Relaxed structures: GaAs/Hg0.25Zn0.75S0.4375Te0.5625 on GaAs0.75Sb0.25(110)

Each layer is strained to the substrate's lattice, and an alloy is one quasirandom cell.

Bulk Hg0.25Zn0.75S0.4375Te0.5625, strained in its (110) plane (4 Hg, 7 S, 9 Te and 12 Zn atoms), relaxed in r2SCAN+rVV10:
32
Lattice="8.1544 0 0 0 11.532 0 0 0 8.4723" pbc="T T T"
Zn 8.089 6.012 0.818
Zn 4.152 0.088 0.857
Te 1.976 10.278 0.871
Te 6.191 4.19 0.989
Te 2.017 4.467 1.003
Zn 4.196 5.855 1.01
Te 6.18 10.051 1.046
Zn 8.077 0.254 1.09
S 8.078 1.23 3.25
Te 4.142 1.265 3.225
Zn 6.308 2.717 3.174
Te 8.085 7.136 3.237
Te 4.151 7.276 3.163
Hg 1.902 2.897 3.271
Hg 1.986 8.982 3.29
Zn 6.168 8.855 3.417
Zn 8.111 0.013 5.334
Te 6.276 4.103 5.348
Hg 3.965 5.546 5.298
S 1.816 4.273 5.405
S 6.173 10.152 5.359
Zn 0.087 5.794 5.495
S 1.98 10.299 5.479
Zn 4.112 11.381 5.469
Zn 1.846 8.746 7.234
Zn 6.292 8.73 7.222
S 4.191 1.278 7.332
S 0 7.293 7.303
S 8.024 1.235 7.384
Zn 6.131 2.561 7.398
Hg 2.008 2.651 7.398
Te 4.068 7.371 7.387

A superlattice of the two layers (32 As, 32 Ga, 8 Hg, 14 S, 18 Te and 24 Zn atoms), relaxed in r2SCAN:
128
Lattice="8.1544 0 0 0 11.532 0 0 0 32.7655" pbc="T T T"
As 6.131 4.316 0.863
Ga 8.11 5.821 0.911
As 6.148 10.118 0.894
As 2.013 10.161 0.911
Ga 4.094 11.49 0.93
Ga 8.143 0.002 0.974
As 2.03 4.47 1.035
Ga 4.13 5.75 1.039
As 4.086 1.53 2.846
As 8.149 1.544 2.888
Ga 2.035 2.945 2.947
Ga 6.124 2.973 2.908
As 4.09 7.291 2.939
As 8.146 7.295 2.876
Ga 2.04 8.711 2.878
Ga 6.118 8.719 2.897
Ga 4.077 0.067 4.842
Ga 0.004 0.057 4.863
As 2.044 4.405 4.915
As 6.113 4.408 4.893
Ga 0.001 5.819 4.861
Ga 4.079 5.83 4.909
As 2.042 10.165 4.865
As 6.116 10.177 4.875
As 4.077 1.518 6.837
As 0.001 7.29 6.839
Ga 2.039 8.712 6.847
As 0.002 1.515 6.854
Ga 2.038 2.937 6.875
Ga 6.118 2.935 6.857
As 4.078 7.295 6.872
Ga 6.118 8.713 6.853
Ga -0.001 0.06 8.844
Ga 4.079 0.059 8.822
As 2.038 4.405 8.84
As 6.117 4.398 8.831
Ga 4.08 5.822 8.838
Ga 8.152 5.826 8.824
As 2.038 10.175 8.822
As 6.117 10.171 8.835
As 0.001 1.512 10.837
As 4.075 1.514 10.807
Ga 2.036 2.936 10.806
Ga 6.117 2.934 10.806
As 0 7.287 10.807
As 4.076 7.291 10.805
Ga 2.037 8.708 10.789
Ga 6.117 8.708 10.812
Ga 0.004 0.056 12.841
Ga 4.072 0.06 12.801
As 2.038 4.415 12.768
As 6.113 4.429 12.76
Ga 0 5.826 12.793
Ga 4.074 5.832 12.781
As 2.038 10.168 12.768
As 6.115 10.186 12.788
Ga 2.03 2.853 14.647
Ga 6.123 2.88 14.637
Ga 2.025 8.602 14.649
Ga 6.122 8.637 14.676
As 4.091 1.519 14.767
As 8.139 1.509 14.825
As 8.136 7.25 14.787
As 4.089 7.263 14.759
Zn 4.131 0.148 16.747
Zn 4.139 5.9 16.735
Te 2.026 4.369 16.821
Zn 8.094 5.926 16.807
Te 2.006 10.216 16.751
Zn 8.094 0.258 16.92
Te 6.133 4.2 16.939
Te 6.145 10.056 16.943
Te 4.14 7.212 18.971
S 8.086 1.125 19.137
Zn 6.304 2.595 19.065
Hg 1.906 2.812 19.105
Te 4.132 1.172 19.173
Te 8.087 7.092 19.182
Hg 1.992 8.924 19.19
Zn 6.146 8.79 19.301
Hg 3.969 5.487 21.112
Te 6.278 4.033 21.215
S 1.818 4.204 21.242
Zn 8.103 11.456 21.235
S 6.166 10.063 21.259
Zn 0.09 5.725 21.41
S 1.977 10.221 21.386
Zn 4.111 11.289 21.407
Zn 6.291 8.632 23.121
Zn 1.847 8.67 23.141
S 4.192 1.217 23.237
S 0.005 7.21 23.224
Te 4.064 7.28 23.238
S 8.028 1.174 23.265
Zn 6.134 2.503 23.279
Hg 2.011 2.601 23.252
Zn 4.153 0.023 25.228
Zn 8.091 5.925 25.207
Te 1.984 10.199 25.247
Zn 4.19 5.786 25.346
Zn 8.084 0.179 25.433
Te 6.185 4.119 25.351
Te 2.019 4.385 25.355
Te 6.179 9.981 25.398
Zn 6.312 2.637 27.532
Te 4.156 7.201 27.504
Te 4.144 1.195 27.594
S 8.082 1.154 27.589
Hg 1.905 2.825 27.632
Te 8.081 7.074 27.608
Hg 1.992 8.905 27.675
Zn 6.164 8.795 27.769
Hg 3.979 5.445 29.619
Te 6.292 4.005 29.717
S 6.169 10.073 29.712
Zn 8.109 11.463 29.662
S 1.815 4.201 29.757
Zn 4.111 11.315 29.833
Zn 0.09 5.729 29.857
S 1.98 10.225 29.857
S 4.175 1.221 31.715
S 8.053 1.201 31.704
S 0.014 7.216 31.694
Te 4.065 7.314 31.698
Zn 6.301 8.729 31.664
Zn 1.852 8.763 31.713
Zn 6.129 2.576 31.877
Hg 2.022 2.766 31.92
